Relaxed structures: amorphous Ti29Bi21Pb19Te31 oxide

A learned potential made each cell by melting and quenching, and DFT then relaxed it at 0 K.

A cell of the glass, with its volume free (Bi8O63Pb7Te11Ti11), relaxed in r2SCAN+rVV10:
100
Lattice="11.6186 0 0 0 11.6186 0 0 0 11.6186" pbc="T T T"
O 3.503 3.848 0.032
O 5.93 9.172 0.335
O 7.042 6.568 0.638
O 9.746 6.772 0.795
O 10.788 11.017 1.38
O 5.109 2.425 1.592
Pb 5.122 7.386 1.711
Bi 8.368 5.495 1.913
O 1.962 7.728 2.227
Pb 7.186 1.264 2.264
Pb 11.488 1.482 2.297
Te 10.105 9.652 2.411
Bi 4.039 4.057 2.524
O 8.329 10.246 2.612
Pb 3.553 0.416 2.789
O 2.499 2.659 2.791
O 6.238 5.574 3.037
O 5.894 11.246 3.166
O 9.457 1.564 3.436
O 6.318 8.265 3.467
O 8.572 6.74 3.659
Te 1.237 6.942 3.71
O 11.292 3.521 3.84
Ti 6.814 9.915 3.984
O 10.831 10.217 4.049
O 1.013 0.628 4.118
Te 9.516 3.206 4.341
O 2.793 5.962 4.276
O 6.952 2.35 4.384
Ti 6.882 6.502 4.466
O 4.498 3.997 4.695
O 2.87 10.539 4.749
O 3.935 1.349 4.77
O 1.275 8.471 4.847
Pb 1.715 2.756 4.892
Ti 0.896 10.534 4.901
Te 3.86 8.906 5.131
O 8.15 9.782 5.325
O 7.102 4.908 5.45
O 5.459 9.888 5.438
Ti 6.027 3.265 5.568
O 5.215 6.912 5.612
Te 9.407 8.322 5.738
Ti 4.066 5.562 5.865
O 9.766 2.532 6.081
O 7.92 7.249 6.227
O 10.587 6.436 6.377
Te 4.01 0.552 6.474
O 0.456 10.757 6.558
Pb 7.993 0.859 6.732
O 5.378 1.828 6.842
O 3.334 9.072 6.908
O 2.839 6.198 6.987
O 2.546 1.538 7.108
O 7.321 3.127 7.098
O 4.9 4.354 7.188
Bi 8.508 4.982 7.253
O 0.417 4.383 7.528
O 9.546 8.962 7.519
Te 0.159 6.211 7.813
Bi 11.129 2.168 8.033
O 9.776 0.423 8.091
Pb 7.047 9.008 8.133
Bi 2.818 3.607 8.171
Bi 11.06 10.347 8.494
Ti 6.061 3.248 8.602
Bi 3.4 7.763 8.61
O 6.879 5.111 8.664
O 9.499 3.318 8.834
O 7 1.504 8.919
O 10.411 6.034 9.149
O 1.395 8.521 9.23
O 4.425 2.617 9.298
O 4.881 9.71 9.306
O 2.578 5.519 9.542
O 1.529 2.648 9.617
O 7.488 7.428 9.776
O 1.222 11.379 9.894
O 7.861 10.443 10.013
O 10.929 1.724 10.295
Ti 7.459 0.608 10.374
Ti 6.858 5.488 10.49
O 10.606 8.874 10.528
Ti 9.615 3.053 10.646
O 6.231 3.675 10.566
O 4.966 6.09 10.707
Te 1.268 1.317 10.91
O 8.621 4.848 10.905
Ti 10.518 5.816 11.061
Te 0.784 8.605 11.068
Te 4.431 9.987 11.09
O 0.61 6.716 11.193
O 3.343 8.418 11.162
O 5.895 0.715 11.277
O 3.281 1.176 11.276
Ti 4.709 2.264 11.271
Te 3.212 5.666 11.282
O 8.498 1.791 11.371
Bi 8.132 8.63 11.374
O 10.92 4.139 11.56

A cell of the glass, with its volume free (Bi8O65Pb7Te12Ti11), relaxed in r2SCAN+rVV10:
103
Lattice="11.6967 0 0 0 11.6967 0 0 0 11.6967" pbc="T T T"
O 1.603 1.781 0.063
O 11.066 3.616 0.115
Te 1.223 3.56 0.515
O 2.001 8.391 0.48
Ti 7.244 2.106 0.581
O 10.567 8.089 0.629
O 6.747 0.082 0.712
Te 6.854 7.134 0.65
O 9.273 1.485 1.045
Pb 1.832 10.574 0.973
O 3.746 4.381 1.112
O 5.248 8.034 1.145
Ti 5.961 10.042 1.275
O 10.584 10.674 1.46
Pb 9.266 4.241 1.744
Bi 2.752 6.733 1.713
O 0.543 6.219 1.802
O 4.367 10.624 1.83
O 6.82 5.964 2.137
O 7.156 2.857 2.219
O 4.205 1.589 2.322
Te 10.262 0.588 2.381
O 9.479 6.673 2.55
Te 11.112 7.609 2.487
O 7.078 9.458 2.647
Pb 5.009 3.697 2.787
Ti 4.13 0.149 3.331
O 2.24 11.371 3.29
O 2.386 8.413 3.368
O 8.775 0.177 3.457
O 6.041 11.685 3.909
Pb 7.745 6.966 3.986
Ti 7.509 10.622 4.027
O 2.581 5.66 4.077
O 9.583 3.062 4.282
O 11.459 6.678 4.344
O 9.27 9.247 4.345
Te 3.822 8.231 4.537
Te 0.869 5.166 4.609
O 11.383 11.164 4.566
O 4.18 10.061 4.762
Te 7.818 2.951 4.865
O 7.428 4.811 4.876
Ti 1.652 0.031 4.984
O 3.46 1.025 4.991
Te 10.862 9.489 5.315
O 0.788 1.682 5.473
O 7.178 10.148 5.816
Te 3.215 2.815 6.134
O 3.079 7.948 6.238
O 1.664 10.557 6.284
O 0.895 5.571 6.432
Pb 5.131 11.342 6.411
Te 10.876 1.509 6.492
O 5.034 3.061 6.461
O 8.182 3.007 6.749
O 10.034 10.026 6.922
O 5.892 7.72 6.984
O 2.921 1.34 7.345
O 11.184 3.138 7.347
Bi 9.722 4.814 7.346
Bi 6.039 5.325 7.258
Bi 7.963 8.988 7.45
O 2.604 3.703 7.836
Ti 4.266 7.934 7.772
O 11.584 0.574 7.97
O 4.341 9.867 7.969
O 4.059 6.041 8.071
O 7.883 5.969 8.347
Pb 6.462 1.948 8.427
Bi 1.81 5.66 8.401
Bi 0.961 10.309 8.472
O 11.019 5.955 8.751
O 7.063 10.349 8.786
Te 2.032 1.896 9.015
O 2.234 8.145 8.998
O 6.301 4.073 9.121
O 9.179 3.818 9.16
O 2.282 0.023 9.41
O 4.839 8.067 9.646
Ti 5.088 9.967 9.679
O 3.716 2.257 9.819
O 10.285 8.405 9.845
O 5.467 0.119 9.986
Ti 7.873 4.847 9.985
O 7.816 1.347 10.304
Pb 10.115 1.989 10.335
O 1.789 4.246 10.544
Te 10.809 6.72 10.52
Ti 3.094 8.166 10.595
Ti 7.405 11.252 10.576
O 0.28 10.384 10.722
O 9.126 10.752 10.702
Bi 4.337 4.547 10.75
O 9.082 6.08 10.925
O 3.688 9.994 10.858
O 6.315 5.816 11.108
O 3.227 6.442 11.12
O 6.451 9.63 11.199
Ti 10.476 9.741 11.337
Bi 4.134 0.969 11.538
O 8.084 3.63 11.499
O 5.573 2.559 11.668

A cell of the glass, with its volume free (Bi8O65Pb7Te12Ti11), relaxed in r2SCAN+rVV10:
103
Lattice="11.7581 0 0 0 11.7581 0 0 0 11.7581" pbc="T T T"
O 2.313 5.974 0.078
O 8.738 2.684 0.412
Pb 2.94 3.452 0.399
Te 11.151 4.141 0.395
Bi 3.917 10.638 0.54
O 11.562 5.938 0.677
O 7.898 8.89 0.809
O 5.626 3.422 0.891
O 3.942 0.99 1.034
O 7.644 5.409 1.015
Ti 5.773 1.52 1.123
O 10.751 10.546 1.281
O 6.113 11.224 1.355
O 0.76 3.373 1.519
Bi 0.309 0.461 1.591
Ti 1.339 6.687 1.74
O 0.51 8.243 1.762
O 5.432 8.435 1.842
Pb 5.621 5.706 1.979
O 3.094 7.359 2.087
O 10.03 4.235 2.177
Ti 6.822 9.803 2.188
O 7.337 1.637 2.326
Ti 9.066 2.65 2.314
Pb 9.283 6.366 2.329
O 10.279 1.373 2.388
O 3.054 4.256 2.579
O 3.218 10.079 2.662
O 0.806 5.706 3.166
Te 4.141 8.568 3.299
Pb 10.538 9.361 3.312
O 8.271 10.097 3.293
O 2.003 1.91 3.366
O 5.072 2.088 3.35
Ti 1.445 4.001 3.37
O 7.34 6.469 3.747
O 5.741 9.901 3.813
O 11.673 11.355 3.863
Te 3.55 1.1 4.013
O 8.513 2.967 4.103
Ti 6.94 1.985 4.164
O 11.587 3.336 4.46
Pb 4.447 4.313 4.816
O 9.804 5.696 4.851
Te 10.685 0.666 5.068
O 7.199 0.606 5.164
O 2.185 4.486 5.159
Bi 7.331 10.091 5.347
O 3.589 2.112 5.587
Te 10.377 4.126 5.641
Te 7.59 6.626 5.595
O 6.325 3.084 5.713
O 5.956 7.702 5.74
O 8.636 8.164 5.667
O 3.434 9.347 5.771
O 9.756 10.974 5.824
Te 1.97 10.51 5.889
O 0.33 0.652 6.353
O 0.623 9.408 6.597
O 11.736 4.891 6.798
Ti 1.916 5.275 6.765
O 1.886 7.065 6.921
O 4.032 5.289 7.019
Te 6.913 2.382 7.379
Bi 4.659 8.26 7.383
Bi 1.894 1.82 7.516
O 2.496 11.333 7.515
O 5.953 9.945 7.608
O 5.446 1.409 7.952
Ti 0.836 8.12 8.014
O 6.585 4.009 8.25
Bi 9.776 10.419 8.245
O 1.985 4.212 8.27
O 11.566 2.525 8.426
O 10.738 8.452 8.405
O 6.002 6.591 8.493
Te 4.833 5.173 8.751
Ti 0.198 4.267 9.02
O 0.142 6.413 8.968
Te 9.949 6.576 8.965
O 1.878 9.05 9.105
O 11.634 10.998 9.23
Bi 5.923 11.244 9.313
O 9.499 0.704 9.366
O 3.457 6.615 9.381
O 1.607 1.03 9.546
O 10.15 4.684 9.498
Ti 2.033 10.941 9.642
Ti 11.298 1.074 9.676
O 3.857 11.118 9.891
O 8.352 9.776 9.958
O 0.796 3.91 10.667
O 9.564 7.214 10.663
O 5.771 9.366 10.679
Te 7.401 8.355 10.82
O 6.478 1.381 11.247
Te 3.577 7.204 11.188
Bi 7.258 3.906 11.297
O 1.714 10.666 11.436
O 11.181 1.23 11.458
O 5.098 6.165 11.503
Pb 11.531 9.06 11.519
Pb 8.788 0.335 11.668

A cell of the glass, with its volume free (Bi8O65Pb7Te12Ti11), relaxed in r2SCAN+rVV10:
103
Lattice="11.6813 0 0 0 11.6813 0 0 0 11.6813" pbc="T T T"
O 0.031 0.322 0.04
O 3.387 1.599 0.044
O 2.646 4.924 0.11
O 3.632 7.822 0.103
O 9.794 2.329 0.426
O 0.417 7.202 0.451
Ti 10.135 0.644 0.795
O 9.739 5.88 0.866
Ti 4.255 9.539 1.018
O 7.406 3.319 1.082
Bi 6.106 5.115 1.138
Te 2.567 3.264 1.316
O 4.571 3.503 1.279
Ti 4.869 1.301 1.469
O 8.456 9.237 1.515
Te 10.772 4.488 1.596
O 2.47 9.655 1.683
O 5.668 8.707 1.821
O 4.662 11.186 1.783
Bi 2.122 6.519 1.867
O 9.965 0.329 2.593
O 3.246 1.848 2.642
Pb 10.503 7.916 2.635
O 0.06 5.69 2.717
O 4.74 6.229 2.654
O 2.478 4.447 2.837
O 6.081 1.678 2.855
Pb 7.102 10.641 2.87
Te 7.615 2.827 2.976
O 9.633 4.102 3.037
O 6.726 4.496 3.172
O 0.663 1.588 3.321
Ti 5.441 7.708 3.408
O 7.378 7.463 3.453
O 1.122 7.95 3.472
Ti 2.008 9.545 3.453
O 0.369 10.509 3.484
O 3.796 8.557 3.752
Te 11.174 0.359 4.169
Ti 2.411 1.071 4.206
Pb 4.433 4.198 4.154
O 3.216 11.083 4.174
O 9.819 6.86 4.614
O 5.891 9.537 4.714
O 8.539 10.472 4.794
Ti 7.978 6.832 4.996
Bi 10.492 4.812 5.123
O 6.846 2.752 5.166
O 5.871 6.502 5.242
O 3.308 2.137 5.347
Ti 4.091 9.747 5.349
O 1.122 0.523 5.54
O 3.233 6.191 5.456
O 8.391 5.048 5.611
O 2.237 9.227 5.596
Bi 1.186 7.387 5.861
O 9.597 2.881 6.246
Te 7.547 10 6.274
O 7.924 8.126 6.352
Te 7.777 3.288 6.695
Te 4.608 6.458 6.689
O 11.387 8.852 6.706
O 4.329 10.986 6.732
O 4.553 8.367 6.799
Bi 5.022 1.321 7.028
Te 2.219 3.197 7.073
O 11.121 5.472 7.231
O 3.959 3.962 7.261
O 7.635 1.472 7.407
Bi 9.968 0.971 7.561
O 8.981 10.353 7.56
Bi 1.654 11.41 7.74
O 1.892 6.65 7.838
O 2.979 1.66 7.913
O 0.454 1.48 8.094
Te 10.408 8.923 8.281
Ti 0.478 5.717 8.608
O 1.683 4.068 8.763
Bi 5.082 9.519 8.832
O 11.399 10.419 8.91
O 5.16 0.598 9.057
Te 7.442 6.313 9.212
O 3.121 8.789 9.188
O 9.771 2.006 9.343
O 11.531 7.489 9.312
O 4.176 6.198 9.544
O 6.399 7.853 9.498
Pb 3.985 4.02 9.902
O 2.51 11.502 9.855
Te 2.764 7.221 10.191
Pb 0.124 2.412 10.258
O 6.694 4.949 10.258
O 11.307 5.2 10.279
O 8.801 6.93 10.324
Ti 4.151 0.374 10.545
Pb 7.742 2.2 10.658
Ti 10.748 6.789 10.997
O 4.694 10.258 11
Pb 0.958 10.095 11.085
O 10.251 8.941 11.209
Te 8.47 9.512 11.378
O 8.792 11.41 11.494
O 5.82 1.031 11.654

A cell of the glass, with its volume free (Bi8O64Pb8Te11Ti11), relaxed in r2SCAN+rVV10:
102
Lattice="11.7615 0 0 0 11.7615 0 0 0 11.7615" pbc="T T T"
O 8.843 1.768 0.142
O 5.92 1.423 0.225
Bi 4.415 6.052 0.449
Pb 9.503 10.815 0.35
Bi 5.891 10.924 0.425
O 6.752 6.089 0.472
O 3.723 8.177 0.57
O 3.095 1.822 0.815
O 11.376 3.823 0.847
O 8.015 9.068 0.983
Te 10.395 5.41 1.554
Bi 7.451 1.984 1.73
O 2.424 4.572 1.758
O 3.934 11.061 1.843
Bi 2.007 0.174 1.887
O 7.278 11.675 2.066
O 1.856 9.614 2.343
Te 4.031 3.055 2.434
Te 3.645 8.876 2.423
O 9.357 4.128 2.513
O 9.08 6.818 2.513
Ti 8.506 8.498 2.581
O 4.907 6.55 2.779
O 9.996 9.689 2.795
O 10.034 0.848 2.88
O 11.713 5.597 2.921
O 2.569 7.373 3.209
O 2.434 2.54 3.317
Pb 7.049 5.464 3.328
O 5.101 1.737 3.384
Ti 1.188 4.204 3.361
O 7.064 8.396 3.814
Pb 0.591 8.436 3.93
O 4.439 4.28 3.989
Ti 3.696 6.074 4.055
Te 9.897 11.189 4.071
Bi 5.716 11.382 4.174
Bi 9.698 3.009 4.38
O 0.065 3.18 4.354
O 2.002 5.174 4.614
O 3.762 9.554 4.643
O 11.708 10.909 4.579
O 6.947 1.056 5.225
O 7.213 3.732 5.191
O 9.352 5.024 5.18
O 9.291 8.005 5.27
O 6.984 6.279 5.464
O 7.319 10.277 5.464
O 4.072 6.901 5.643
Pb 5.281 2.74 5.651
Te 7.473 8.176 5.718
O 10.263 1.033 5.823
O 4.343 0.163 5.873
Te 10.386 6.246 6.232
O 1.875 8.508 6.274
Te 3.793 8.708 6.305
Te 0.212 0.567 6.449
Ti 7.674 4.766 6.625
Pb 1.634 4.113 6.809
Bi 7.899 11.733 6.883
O 11.164 4.603 7.108
O 8.899 6.213 7.397
O 8.774 3.403 7.549
O 11.086 7.973 7.594
O 0.138 2.068 7.703
O 6.225 4.52 7.741
O 11.287 11.092 7.669
Te 4.296 0.228 7.763
O 8.86 9.801 7.818
Ti 1.208 7.91 7.972
O 3.194 10.5 7.982
O 6.031 11.218 8.006
O 1.404 6.097 8.172
Ti 10.402 3.225 8.301
O 3.472 4.471 8.43
Ti 10.618 9.509 8.521
O 3.122 7.861 8.58
Ti 5.133 4.133 9.225
Ti 3.091 6.118 9.226
O 0.784 9.173 9.221
O 5.121 2.263 9.31
O 9.944 1.865 9.599
Pb 7.677 9.119 9.624
Pb 7.561 1.535 9.854
O 2.4 1.665 9.948
O 10.809 4.135 9.858
O 4.906 6.02 9.917
Te 0.865 0.612 10.192
O 9.898 9.351 10.179
Pb 2.935 9.581 10.331
O 6.773 3.979 10.381
O 4.403 11.654 10.564
O 7.613 11.091 10.733
Te 7.744 5.516 10.769
Ti 4.24 1.713 10.915
O 2.364 5.976 10.885
O 4.069 3.689 11.082
Ti 10.28 2.928 11.19
O 0.092 1.752 11.46
Bi 1.849 3.87 11.521
O 1.48 11.227 11.582
O 8.943 4.429 11.727

A cell of the glass, with its volume free (Bi8O65Pb7Te12Ti11), relaxed in r2SCAN+rVV10:
103
Lattice="11.7274 0 0 0 11.7274 0 0 0 11.7274" pbc="T T T"
Bi 11.596 9.523 0.019
Bi 7.407 6.652 0.093
O 6.79 3.901 0.2
O 11.17 5.27 0.174
Pb 8.492 11.171 0.263
O 4.478 1.705 0.403
Pb 0.021 2.991 0.614
Te 2.73 11.693 0.811
O 10.522 0.099 1.076
Te 8.228 3.147 1.113
O 0.602 7.797 1.099
O 1.846 10.022 1.083
O 7.516 1.404 1.19
Te 2.469 7.671 1.521
O 9.652 7.008 1.585
Ti 11.506 6.101 1.95
Pb 5.743 9.432 1.894
O 1.809 5.955 2.094
O 7.074 7.48 2.113
O 4.127 3.427 2.152
O 8.105 9.847 2.316
O 3.581 0.014 2.496
O 11.415 4.37 2.526
O 0.856 0.888 2.712
O 10.18 2.217 2.699
O 10.598 9.282 2.708
Bi 5.599 1.508 2.808
Te 10.796 0.423 2.947
Te 8.8 8.152 2.877
Te 4.991 5.018 3.164
O 6.372 3.731 3.405
O 1.769 8.536 3.51
O 11.382 6.823 3.673
O 4.666 8.569 3.744
Ti 0.006 8.65 3.94
O 5.893 11.087 3.925
Bi 2.513 2.563 4.005
Ti 10.817 3.428 4.134
O 7.622 1.43 4.177
O 3.638 4.562 4.441
Pb 3.081 10.331 4.416
O 6.003 6.08 4.586
O 4.535 1.794 4.689
O 9.476 4.305 4.806
O 0.833 3.902 4.874
O 0.383 10.348 4.937
Te 7.344 11.505 5.043
O 10.979 1.792 5.15
Bi 1.715 5.862 5.209
Ti 5.313 7.687 5.154
O 10.516 8.436 5.528
Pb 7.434 3.54 5.551
O 2.363 1.864 6.05
O 3.864 7.15 6.041
O 6.24 8.906 6.244
O 6.558 0.603 6.528
O 11.612 5.918 6.493
Te 10.05 6.881 6.524
Te 11.46 10.336 6.714
Bi 4.399 1.502 6.818
O 3.985 11.006 6.817
Bi 0.306 2.106 6.96
O 2.527 5.068 7.033
O 5.329 4.586 7.211
O 0.953 9.026 7.247
O 0.851 0.024 7.285
Ti 4.144 5.871 7.491
O 10.566 7.74 8.11
Ti 6.291 8.806 8.065
O 7.984 8.21 8.232
O 10.264 1.444 8.278
O 8.132 3.373 8.356
O 5.4 7.195 8.354
Te 3.143 10.425 8.448
Te 8.543 11.382 8.464
O 2.624 7.758 8.656
O 6.86 10.551 8.84
Ti 0.863 7.999 8.965
Pb 1.878 4.239 9.131
O 3.619 0.427 9.168
O 4.596 9.417 9.187
Ti 9.409 2.661 9.33
Pb 6.436 4.606 9.252
O 10.753 4.007 9.431
O 3.83 5.57 9.43
O 0.712 6.112 9.418
O 9.607 10.205 9.529
Ti 9.193 8.176 9.671
O 8.236 0.941 9.801
O 4.903 2.846 9.898
O 9 6.256 9.93
Ti 4.054 7.387 10.011
O 1.104 9.507 10.007
Ti 10.789 5.722 10.202
Bi 5.385 0.688 10.406
O 10.938 7.821 10.457
O 5.47 7.376 11.191
O 8.195 8.541 11.156
O 9.364 2.821 11.358
O 2.761 7.351 11.351
O 2.351 3.352 11.455
Te 4.194 3.571 11.722
O 4.19 10.896 11.652
